Relaxed crystal structures

Nd2MoTe4O14 (P-1), relaxed in r2SCAN:
{"group": "P-1", "cell": {"a": 6.977, "b": 10.011, "c": 10.172, "alpha": 89.97, "beta": 72.74, "gamma": 86.73}, "sites": [["Nd", "2i", 0.1468, 0.1906, 0.4144], ["Nd", "2i", 0.2821, 0.9627, 0.7131], ["Mo", "2i", 0.0219, 0.465, 0.7309], ["Te", "2i", 0.1366, 0.2284, 0.0405], ["Te", "2i", 0.2393, 0.8918, 0.2183], ["Te", "2i", 0.4254, 0.6674, 0.8706], ["Te", "2i", 0.4401, 0.7083, 0.456], ["O", "2i", -0.0007, 0.9169, 0.365], ["O", "2i", 0.0827, 0.1072, 0.1887], ["O", "2i", 0.0952, 0.3792, 0.5698], ["O", "2i", 0.1076, 0.6382, 0.1383], ["O", "2i", 0.132, 0.3859, 0.2702], ["O", "2i", 0.1903, 0.108, 0.8967], ["O", "2i", 0.204, 0.7932, 0.5679], ["O", "2i", 0.2101, 0.7961, 0.9032], ["O", "2i", 0.2434, 0.5096, 0.7654], ["O", "2i", 0.3651, 0.7342, 0.2897], ["O", "2i", 0.3781, 0.0069, 0.2962], ["O", "2i", 0.4016, 0.1462, 0.5489], ["O", "2i", 0.4279, 0.2172, 0.0432], ["O", "2i", 0.4807, 0.2697, 0.3102]]}

NdAgTi2O6 (Pmc21), relaxed in r2SCAN:
{"group": "Pmc2_1", "cell": {"a": 7.78, "b": 5.428, "c": 5.478}, "sites": [["Nd", "2a", 0, 0.7464, 0.03], ["Ag", "2b", 0.5, 0.7528, 0.9911], ["Ti", "4c", 0.2617, 0.7528, 0.5107], ["O", "2a", 0, 0.8163, 0.4764], ["O", "2b", 0.5, 0.6852, 0.5048], ["O", "4c", 0.2006, 0.4735, 0.261], ["O", "4c", 0.2669, 0.0369, 0.6995]]}

NdAc7O8Te4 (P21/m), relaxed in r2SCAN:
{"group": "P2_1/m", "cell": {"a": 11.972, "b": 11.98, "c": 7.416, "beta": 113.8}, "sites": [["Nd", "2e", 0.4161, 0.25, 0.6634], ["Ac", "2e", 0.9207, 0.25, 0.6838], ["Ac", "2e", 0.5764, 0.25, 0.3082], ["Ac", "2e", 0.0788, 0.25, 0.3122], ["Ac", "4f", 0.1731, 0.0016, 0.6869], ["Ac", "4f", 0.6703, 0.0012, 0.6869], ["Te", "2a", 0, 0, 0], ["Te", "2b", 0.5, 0, 0], ["Te", "2e", 0.252, 0.25, -0.0061], ["Te", "2e", 0.7452, 0.25, -0.0048], ["O", "4f", -0.0002, 0.125, 0.4977], ["O", "4f", 0.253, 0.1274, 0.5002], ["O", "4f", 0.4978, 0.127, 0.5008], ["O", "4f", 0.7487, 0.1245, 0.4983]]}

NaPb2NdTi4O12 (Pm), relaxed in r2SCAN:
{"group": "Pm", "cell": {"a": 5.541, "b": 7.747, "c": 5.582, "beta": 89.98}, "sites": [["Nd", "1a", 0.7525, 0, 0.0363], ["Na", "1a", 0.2524, 0, 0.536], ["Pb", "1b", 0.7488, 0.5, 0.0325], ["Pb", "1b", 0.2411, 0.5, 0.5354], ["Ti", "2c", 0.7513, 0.2441, 0.523], ["Ti", "2c", 0.2494, 0.2437, 0.0188], ["O", "1a", 0.799, 0, 0.4741], ["O", "1a", 0.1905, 0, 0.9827], ["O", "1b", 0.7142, 0.5, 0.4815], ["O", "1b", 0.2823, 0.5, 0.9787], ["O", "2c", 0.4874, 0.2165, 0.2483], ["O", "2c", 0.526, 0.2134, 0.7643], ["O", "2c", 0.0159, 0.264, 0.7218], ["O", "2c", 0.9755, 0.2611, 0.2134]]}

Pb3NdAlTi3O12 (R3c), relaxed in r2SCAN:
{"group": "R3c", "cell": {"a": 11.031, "c": 13.465}, "sites": [["Al", "6a", 0, 0, 0.0044], ["Ti", "18b", 0.4991, -0.0001, 0.0077], ["Nd", "6a", 0, 0, 0.2557], ["Pb", "18b", 0.4993, -0.0016, 0.261], ["O", "18b", 0.7374, -0.0007, 0.2516], ["O", "18b", 0.2272, -0.0011, 0.2514], ["O", "18b", 0.7329, 0.4948, 0.2483], ["O", "18b", 0.237, 0.5038, 0.255]]}

Pb3NdAlTi3O12 (Cm), relaxed in r2SCAN:
{"group": "Cm", "cell": {"a": 8.955, "b": 10.706, "c": 6.97, "beta": 129.88}, "sites": [["Pb", "2a", 0, 0, 0], ["Pb", "4b", 0.2392, 0.2514, 0.481], ["Nd", "2a", 0.5065, 0, 0.9816], ["Al", "2a", 0.478, 0, 0.4755], ["Ti", "2a", 0.9668, 0, 0.4926], ["Ti", "4b", 0.2226, 0.2468, 0.9808], ["O", "2a", 0.187, 0, 0.5462], ["O", "2a", 0.6472, 0, 0.4209], ["O", "4b", 0.0305, 0.125, 0.7387], ["O", "4b", 0.06, 0.377, 0.7295], ["O", "4b", 0.2899, 0.1219, 0.2347], ["O", "4b", 0.3076, 0.3739, 0.2324], ["O", "4b", 0.4161, 0.2216, 0.9778]]}

SrPb2NdAlTi3O12 (C2/c), relaxed in r2SCAN:
{"group": "C2/c", "cell": {"a": 10.964, "b": 10.977, "c": 7.796, "beta": 90.23}, "sites": [["Sr", "4e", 0, 0.2504, 0.25], ["Pb", "8f", 0.2486, 0.002, 0.2455], ["Nd", "4e", 0, 0.7474, 0.25], ["Al", "4c", 0.25, 0.25, 0], ["Ti", "4a", 0, 0, 0], ["Ti", "4b", 0, 0.5, 0], ["Ti", "4d", 0.25, 0.25, 0.5], ["O", "4e", 0, 0.0106, 0.25], ["O", "4e", 0, 0.5117, 0.25], ["O", "8f", 0.1089, 0.1412, 0.5175], ["O", "8f", 0.1102, 0.3588, 0], ["O", "8f", 0.1346, 0.1165, 0.9861], ["O", "8f", 0.1346, 0.3846, 0.4941], ["O", "8f", 0.2487, 0.2597, 0.7512]]}

SrPb2NdGaTi3O12 (P1), relaxed in r2SCAN:
{"group": "P1", "cell": {"a": 7.828, "b": 7.851, "c": 7.816, "alpha": 89.85, "beta": 89.95, "gamma": 89.75}, "sites": [["Ga", "1a", 0.0067, 0.9956, 0.0049], ["Ga", "1a", 0.5065, 0.4949, 0.5041], ["Ti", "1a", 0.4996, 0.9908, 0.0092], ["Ti", "1a", 0.011, 0.4975, 0.0084], ["Ti", "1a", 0.5116, 0.4888, 0.0033], ["Ti", "1a", 0.0093, 0.9897, 0.5048], ["Ti", "1a", 0.5085, 0.9969, 0.5106], ["Ti", "1a", -0.0006, 0.4924, 0.5077], ["Nd", "1a", 0.2586, 0.2379, 0.2637], ["Nd", "1a", 0.7635, 0.7439, 0.7622], ["Sr", "1a", 0.253, 0.2393, 0.7551], ["Sr", "1a", 0.7607, 0.7508, 0.2542], ["Pb", "1a", 0.7637, 0.2402, 0.2607], ["Pb", "1a", 0.2692, 0.7331, 0.2655], ["Pb", "1a", 0.7637, 0.2337, 0.7671], ["Pb", "1a", 0.2633, 0.7289, 0.7566], ["O", "1a", 0.2543, 0.031, 1.0252], ["O", "1a", 0.7481, 0.9795, -0.0247], ["O", "1a", 0.2505, 0.4848, -0.0267], ["O", "1a", 0.7489, 0.5225, 1.0196], ["O", "1a", 0.2503, 0.9952, 0.478], ["O", "1a", 0.7498, 0.0077, 0.5217], ["O", "1a", 0.2482, 0.5139, 0.5243], ["O", "1a", 0.7551, 0.4927, 0.4756], ["O", "1a", 0.9884, 0.2538, 0.0113], ["O", "1a", 0.5121, 0.2531, 0.9797], ["O", "1a", 0.0006, 0.7466, 0.9823], ["O", "1a", 0.4904, 0.7525, 0.0234], ["O", "1a", 0.0245, 0.2515, 0.4853], ["O", "1a", 0.474, 0.2467, 0.5113], ["O", "1a", 0.9769, 0.751, 0.5183], ["O", "1a", 0.5155, 0.7536, 0.4773], ["O", "1a", -0.0192, 0.997, 0.2553], ["O", "1a", 0.5158, 0.0258, 0.2493], ["O", "1a", 1.0305, 0.5049, 0.25], ["O", "1a", 0.4642, 0.4766, 0.2475], ["O", "1a", 1.0123, 0.0142, 0.7484], ["O", "1a", 0.4868, 0.9779, 0.7509], ["O", "1a", -0.0274, 0.4943, 0.7501], ["O", "1a", 0.5282, 0.5365, 0.7534]]}

SrPb2NdGaTi3O12 (P1), relaxed in r2SCAN:
{"group": "P1", "cell": {"a": 6.944, "b": 6.975, "c": 6.972, "alpha": 113.57, "beta": 113.51, "gamma": 101.75}, "sites": [["Pb", "1a", 0, 0, 0], ["Pb", "1a", 1.0004, 0.4939, 0.4861], ["Sr", "1a", 0.4778, 0.9774, 0.4862], ["Nd", "1a", 0.5138, 0.5127, 0.9843], ["Ga", "1a", 0.4872, 0.4811, 0.4797], ["Ti", "1a", 0.9676, 0.9691, 0.4975], ["Ti", "1a", 0.9794, 0.4706, 0.9819], ["Ti", "1a", 0.4743, 0.9831, 0.992], ["O", "1a", 0.205, 0.1835, 0.552], ["O", "1a", 0.654, 0.6699, 0.4218], ["O", "1a", 0.9173, 0.1644, 0.7437], ["O", "1a", 0.1587, 0.9058, 0.7424], ["O", "1a", 0.6982, 0.4496, 0.743], ["O", "1a", 0.4345, 0.6891, 0.7316], ["O", "1a", 0.1644, 0.4101, 0.2354], ["O", "1a", 0.4159, 0.1659, 0.2356], ["O", "1a", 0.9495, 0.6871, 0.2428], ["O", "1a", 0.6979, 0.9426, 0.2316], ["O", "1a", 0.2142, 0.6542, 1.0015], ["O", "1a", 0.636, 0.1955, 0.9684]]}

SrPb2NdGaTi3O12 (P21), relaxed in r2SCAN:
{"group": "P2_1", "cell": {"a": 5.546, "b": 5.56, "c": 15.625, "beta": 90}, "sites": [["Nd", "2a", 0.7471, 0.0329, -0.0004], ["Sr", "2a", 0.7517, 0.0103, 0.5002], ["Pb", "2a", 0.7513, 0.0316, 0.2506], ["Pb", "2a", 0.2405, 0.5316, 0.2495], ["Ga", "2a", 0.7501, 0.5097, 0.1244], ["Ti", "2a", 0.2451, 0.0088, 0.1239], ["Ti", "2a", 0.7465, 0.5154, 0.3736], ["Ti", "2a", 0.2512, 0.0153, 0.3777], ["O", "2a", 0.8134, 0.4823, -0.0001], ["O", "2a", 0.4777, 0.2633, 0.1029], ["O", "2a", 0.5202, 0.7679, 0.1015], ["O", "2a", 0.0345, 0.7155, 0.1297], ["O", "2a", 0.9737, 0.2141, 0.129], ["O", "2a", 0.7192, 0.4806, 0.2493], ["O", "2a", 0.2834, 0.9849, 0.2481], ["O", "2a", 0.4951, 0.244, 0.3855], ["O", "2a", 0.5062, 0.745, 0.3851], ["O", "2a", 0.0086, 0.73, 0.3697], ["O", "2a", 0.9919, 0.2294, 0.3702], ["O", "2a", 0.7791, 0.4901, 0.5]]}

SrPb2NdGaTi3O12 (P1), relaxed in r2SCAN:
{"group": "P1", "cell": {"a": 5.546, "b": 5.563, "c": 15.626, "alpha": 89.95, "beta": 90.01, "gamma": 90.23}, "sites": [["Nd", "1a", 0.7461, 0.032, -0.0009], ["Nd", "1a", 0.2549, 0.5337, 0], ["Pb", "1a", 0.7473, 0.0323, 0.2507], ["Pb", "1a", 0.2405, 0.5321, 0.2495], ["Pb", "1a", 0.7467, 0.0368, 0.502], ["Pb", "1a", 0.2443, 0.5365, 0.5018], ["Sr", "1a", 0.2511, 0.4986, 0.752], ["Sr", "1a", 0.7509, -0.0005, 0.7514], ["Ga", "1a", 0.7506, 0.5097, 0.1237], ["Ga", "1a", 0.2482, 0.0052, 0.8763], ["Ti", "1a", 0.2432, 0.009, 0.124], ["Ti", "1a", 0.7597, 0.5033, 0.8757], ["Ti", "1a", 0.7457, 0.5176, 0.3728], ["Ti", "1a", 0.2494, 0.0173, 0.3776], ["Ti", "1a", 0.2505, 0.0132, 0.632], ["Ti", "1a", 0.7475, 0.5135, 0.6271], ["O", "1a", 0.8147, 0.4825, -0.0002], ["O", "1a", 0.1851, 0.9812, -0.0004], ["O", "1a", 0.4782, 0.2632, 0.102], ["O", "1a", 0.5238, 0.7674, 0.8954], ["O", "1a", 0.5217, 0.7683, 0.1008], ["O", "1a", 0.4776, 0.2716, 0.8965], ["O", "1a", 0.0361, 0.7147, 0.1294], ["O", "1a", 0.9695, 0.2223, 0.8683], ["O", "1a", 0.9746, 0.2134, 0.1285], ["O", "1a", 0.0229, 0.7194, 0.8682], ["O", "1a", 0.7221, 0.4783, 0.2489], ["O", "1a", 0.288, 0.9957, 0.7527], ["O", "1a", 0.2837, 0.985, 0.2477], ["O", "1a", 0.7126, 0.495, 0.7536], ["O", "1a", 0.5061, 0.2327, 0.3823], ["O", "1a", 0.4932, 0.7295, 0.6234], ["O", "1a", 0.4995, 0.7348, 0.3814], ["O", "1a", 0.5113, 0.2295, 0.6227], ["O", "1a", 0.0069, 0.7312, 0.368], ["O", "1a", 1.007, 0.2427, 0.6379], ["O", "1a", 0.9981, 0.2314, 0.369], ["O", "1a", -0.0033, 0.7413, 0.6379], ["O", "1a", 0.7768, 0.481, 0.5018], ["O", "1a", 0.2283, 0.9785, 0.5013]]}
